Relaxed crystal structures

Y2CoTi2N5 (R-3m), relaxed in r2SCAN:
{"group": "R-3m", "cell": {"a": 3.245, "c": 40.828}, "sites": [["Y", "6c", 0, 0, 0.131], ["Co", "3a", 0, 0, 0], ["Ti", "6c", 0, 0, 0.3971], ["N", "3b", 0, 0, 0.5], ["N", "6c", 0, 0, 0.045], ["N", "6c", 0, 0, 0.2372]]}

Y2CoTi2N5 (C2/m), relaxed in r2SCAN:
{"group": "C2/m", "cell": {"a": 12.131, "b": 3.742, "c": 8.197, "beta": 133.03}, "sites": [["Y", "4i", 0.1125, 0.5, 0.2629], ["Ti", "4i", 0.201, 0, 0.0767], ["Co", "2d", 0, 0.5, 0.5], ["N", "2a", 0, 0, 0], ["N", "4i", 0.2987, 0, 0.3851], ["N", "4i", 0.1492, 0.5, 0.9569]]}

Y2CoTi2N5 (C2/m), relaxed in r2SCAN:
{"group": "C2/m", "cell": {"a": 11.013, "b": 3.335, "c": 9.28, "beta": 132.49}, "sites": [["Y", "4i", 0.096, 0.5, 0.2761], ["Ti", "4i", 0.234, 0, 0.1228], ["Co", "2d", 0, 0.5, 0.5], ["N", "2a", 0, 0, 0], ["N", "4i", 0.2854, 0, 0.3878], ["N", "4i", 0.3501, 0.5, 0.1608]]}

Y2CoTi2N5 (C2/m), relaxed in r2SCAN:
{"group": "C2/m", "cell": {"a": 11.112, "b": 3.161, "c": 7.986, "beta": 121.79}, "sites": [["Y", "4i", 0.0915, 0.5, 0.8897], ["Ti", "4i", 0.2803, 0.5, 0.6767], ["Co", "2d", 0, 0.5, 0.5], ["N", "2a", 0, 0, 0], ["N", "4i", 0.3696, 0, 0.6018], ["N", "4i", 0.2011, 0, 0.7761]]}

Y2CoTi2N5 (Cmcm), relaxed in r2SCAN:
{"group": "Cmcm", "cell": {"a": 3.127, "b": 10.868, "c": 13.594}, "sites": [["Y", "4a", 0, 0, 0], ["Y", "4c", 0, 0.5065, 0.25], ["Ti", "8f", 0, 0.2679, 0.0951], ["Co", "4c", 0, 0.7701, 0.25], ["N", "8f", 0, 0.6532, 0.0433], ["N", "8f", 0, 0.8899, 0.1444], ["N", "4c", 0, 0.1707, 0.25]]}

Y2CoTi2N5 (C2/m), relaxed in r2SCAN:
{"group": "C2/m", "cell": {"a": 10.844, "b": 3.155, "c": 13.408, "beta": 89.48}, "sites": [["Ti", "2a", 0, 0, 0], ["Ti", "2d", 0, 0.5, 0.5], ["Ti", "4i", 0.4622, 0, 0.1984], ["Y", "4i", 0.7282, 0, 0.1116], ["Y", "4i", 0.2341, 0, 0.3756], ["Co", "4i", 0.4709, 0.5, 0.3475], ["N", "4i", 0.8779, 0.5, 0.0517], ["N", "4i", 0.5753, 0.5, 0.1389], ["N", "4i", 0.3467, 0.5, 0.2479], ["N", "4i", 0.5733, 0, 0.3452], ["N", "4i", 0.3709, 0.5, 0.4667]]}

Y2CoTi2N5 (C2/m), relaxed in r2SCAN:
{"group": "C2/m", "cell": {"a": 10.784, "b": 3.12, "c": 14.185, "beta": 104.15}, "sites": [["N", "2a", 0, 0, 0], ["N", "2d", 0, 0.5, 0.5], ["Y", "4i", 0.1513, 0.5, 0.0568], ["Y", "4i", 0.7555, 0.5, 0.2844], ["Ti", "4i", 0.4528, 0.5, 0.1652], ["Ti", "4i", 0.6298, 0.5, 0.483], ["Co", "4i", 0.5349, 0, 0.3307], ["N", "4i", 0.3212, 0, 0.1126], ["N", "4i", 0.5926, 0, 0.2016], ["N", "4i", 0.4154, 0.5, 0.293], ["N", "4i", 0.7106, 0, 0.4151]]}

Y2CoTi2N5 (Cm), relaxed in r2SCAN:
{"group": "Cm", "cell": {"a": 11.008, "b": 3.161, "c": 7.934, "beta": 125.13}, "sites": [["N", "2a", 0.003, 0, 0.995], ["Ti", "2a", 0.0141, 0.5, 0.5082], ["Ti", "2a", 0.8771, 0, 0.0981], ["Co", "2a", 0.1187, 0, 0.8587], ["Y", "2a", 0.1704, 0.5, 0.2414], ["Y", "2a", 0.8387, 0.5, 0.7215], ["N", "2a", 0.0876, 0, 0.3989], ["N", "2a", 0.9088, 0, 0.5605], ["N", "2a", 0.8173, 0.5, 0.1782], ["N", "2a", 0.2012, 0.5, 0.7851]]}

Y2CoTi2N5 (C2/c), relaxed in r2SCAN:
{"group": "C2/c", "cell": {"a": 15.863, "b": 6.324, "c": 10.987, "beta": 124.69}, "sites": [["Ti", "4e", 0, 0.1129, 0.25], ["Ti", "4e", 0, 0.6461, 0.25], ["Ti", "8f", 0.8149, 0.6175, 0.6348], ["Co", "8f", 0.8129, 0.1217, 0.6372], ["Y", "8f", 0.8769, 0.8715, 0.918], ["Y", "8f", 0.8804, 0.3709, 0.9166], ["N", "8f", 0.9533, 0.6249, 0.8337], ["N", "8f", 0.9661, 0.1216, 0.8465], ["N", "8f", 0.8468, 0.8655, 0.5609], ["N", "8f", 0.8525, 0.3802, 0.563], ["N", "8f", 0.7494, 0.6203, 0.7447]]}

Y2CoTi2N5 (Cm), relaxed in r2SCAN:
{"group": "Cm", "cell": {"a": 10.883, "b": 3.183, "c": 13.261, "beta": 97.96}, "sites": [["N", "2a", 0, 0, 0], ["N", "2a", 0.4953, 0, 0.51], ["N", "2a", 0.1066, 0, 0.2184], ["N", "2a", 0.8907, 0, 0.8052], ["Co", "2a", 0.9229, 0, 0.152], ["Ti", "2a", 0.0663, 0, 0.8681], ["N", "2a", 0.8077, 0.5, 0.1126], ["N", "2a", 0.1702, 0.5, 0.9025], ["Y", "2a", 0.1322, 0.5, 0.0816], ["Y", "2a", 0.8475, 0.5, 0.9352], ["Ti", "2a", 0.2867, 0, 0.2591], ["Co", "2a", 0.7089, 0, 0.7417], ["N", "2a", 0.386, 0.5, 0.3124], ["N", "2a", 0.5926, 0.5, 0.7021], ["Y", "2a", 0.0633, 0.5, 0.3407], ["Y", "2a", 0.9232, 0.5, 0.678], ["N", "2a", 0.2223, 0, 0.4177], ["N", "2a", 0.7716, 0, 0.5929], ["Ti", "2a", 0.3422, 0.5, 0.4633], ["Ti", "2a", 0.6372, 0.5, 0.566]]}

Y2CoTi2N5 (P-1), relaxed in r2SCAN:
{"group": "P-1", "cell": {"a": 5.673, "b": 6.313, "c": 7.935, "alpha": 89.96, "beta": 123.01, "gamma": 74.58}, "sites": [["Ti", "1b", 0, 0, 0.5], ["Ti", "1g", 0, 0.5, 0.5], ["Ti", "2i", 0.7555, 0.8007, 0.1189], ["Co", "2i", 0.7724, 0.3018, 0.1192], ["Y", "2i", 0.3289, 0.9198, 0.2616], ["Y", "2i", 0.3409, 0.4142, 0.2603], ["N", "2i", 0.1679, 0.7093, 0.4137], ["N", "2i", 0.1948, 0.2006, 0.4262], ["N", "2i", 0.6218, 0.0862, 0.1919], ["N", "2i", 0.6291, 0.5908, 0.204], ["N", "2i", 0.9909, 0.7481, 0.0038]]}

Y2CoTi2N5 (P-1), relaxed in r2SCAN:
{"group": "P-1", "cell": {"a": 5.736, "b": 6.315, "c": 7.932, "alpha": 89.95, "beta": 123.04, "gamma": 73.56}, "sites": [["N", "1a", 0, 0, 0], ["N", "1c", 0, 0.5, 0], ["Ti", "2i", -0.0057, 0.2683, 0.5011], ["Ti", "2i", 0.7702, 0.0613, 0.1323], ["Co", "2i", 0.781, 0.5599, 0.1262], ["Y", "2i", 0.3328, 0.1712, 0.2614], ["Y", "2i", 0.3435, 0.661, 0.2528], ["N", "2i", 0.1655, 0.9543, 0.4041], ["N", "2i", 0.1919, 0.4515, 0.4318], ["N", "2i", 0.631, 0.3351, 0.2082], ["N", "2i", 0.6134, 0.8605, 0.1941]]}

Y2CoTi2N5 (P-1), relaxed in r2SCAN:
{"group": "P-1", "cell": {"a": 5.707, "b": 6.324, "c": 8.553, "alpha": 111.8, "beta": 127.62, "gamma": 74.27}, "sites": [["Ti", "2i", -0.0006, 0.2675, 0.5021], ["Ti", "2i", 0.7682, 0.866, 0.1292], ["Co", "2i", 0.7715, 0.3702, 0.1241], ["Y", "2i", 0.3308, 0.0495, 0.2603], ["Y", "2i", 0.3362, 0.544, 0.2541], ["N", "2i", 0.167, 0.9091, 0.4064], ["N", "2i", 0.1919, 0.4189, 0.4317], ["N", "2i", 0.6206, 0.1819, 0.1924], ["N", "2i", 0.6266, 0.7025, 0.2067], ["N", "2i", 0.9902, 0.753, -0.0008]]}

Y2CoTi2N5 (Immm), relaxed in r2SCAN:
{"group": "Immm", "cell": {"a": 3.999, "b": 3.31, "c": 17.92}, "sites": [["Co", "2a", 0, 0, 0], ["N", "2b", 0, 0.5, 0.5], ["Y", "4i", 0, 0, 0.4087], ["N", "4i", 0, 0, 0.1069], ["Ti", "4i", 0, 0, 0.2106], ["N", "4j", 0.5, 0, 0.2252]]}

Y2CoTi2N5 (C2/m), relaxed in r2SCAN:
{"group": "C2/m", "cell": {"a": 11.4, "b": 3.148, "c": 8.62, "beta": 134.33}, "sites": [["Co", "2a", 0, 0, 0], ["N", "2d", 0, 0.5, 0.5], ["N", "4i", 0.0905, 0, 0.29], ["N", "4i", 0.1974, 0, 0.0696], ["Ti", "4i", 0.9155, 0.5, 0.1674], ["Y", "4i", 0.2895, 0.5, 0.3587]]}

Y2CoTi2N5 (Cm), relaxed in r2SCAN:
{"group": "Cm", "cell": {"a": 11.208, "b": 3.169, "c": 12.698, "beta": 95.57}, "sites": [["N", "2a", 0, 0, 0], ["Co", "2a", 0.1848, 0, 0.0665], ["N", "2a", 0.2988, 0.5, 0.1068], ["Y", "2a", 0.9701, 0.5, 0.1389], ["N", "2a", 0.1161, 0, 0.2182], ["Ti", "2a", 0.2441, 0.5, 0.2585], ["N", "2a", 0.3709, 0, 0.309], ["Ti", "2a", 0.8265, 0, 0.9548], ["N", "2a", 0.7334, 0.5, 0.9035], ["Y", "2a", 0.0506, 0.5, 0.8691], ["N", "2a", 0.9183, 0, 0.7832], ["Co", "2a", 0.6501, 0, 0.5503], ["N", "2a", 0.8158, 0, 0.5813], ["N", "2a", 0.4863, 0, 0.515], ["N", "2a", 0.6056, 0, 0.6937], ["N", "2a", 0.6944, 0, 0.4078], ["Ti", "2a", 0.4893, 0.5, 0.6367], ["Ti", "2a", 0.8152, 0.5, 0.4707], ["Y", "2a", 0.7706, 0.5, 0.7216], ["Y", "2a", 0.5337, 0.5, 0.3788]]}

Y2CoTi2N5 (C2/m), relaxed in r2SCAN:
{"group": "C2/m", "cell": {"a": 16.179, "b": 3.172, "c": 14.301, "beta": 113.21}, "sites": [["Y", "4i", 0.0557, 0, 0.416], ["Y", "4i", 0.3407, 0, 0.9838], ["Y", "4i", 0.4478, 0, 0.8102], ["Co", "2a", 0, 0, 0], ["Co", "4i", 0.3824, 0, 0.3833], ["Ti", "4i", 0.1173, 0, 0.8032], ["Ti", "4i", 0.2327, 0, 0.2236], ["Ti", "4i", 0.266, 0, 0.5932], ["N", "2d", 0, 0.5, 0.5], ["N", "4i", 0.0614, 0, 0.9013], ["N", "4i", 0.115, 0, 0.1124], ["N", "4i", 0.1561, 0, 0.3206], ["N", "4i", 0.1992, 0, 0.7042], ["N", "4i", 0.2873, 0, 0.1164], ["N", "4i", 0.3216, 0, 0.4941], ["N", "4i", 0.4608, 0, 0.2839]]}
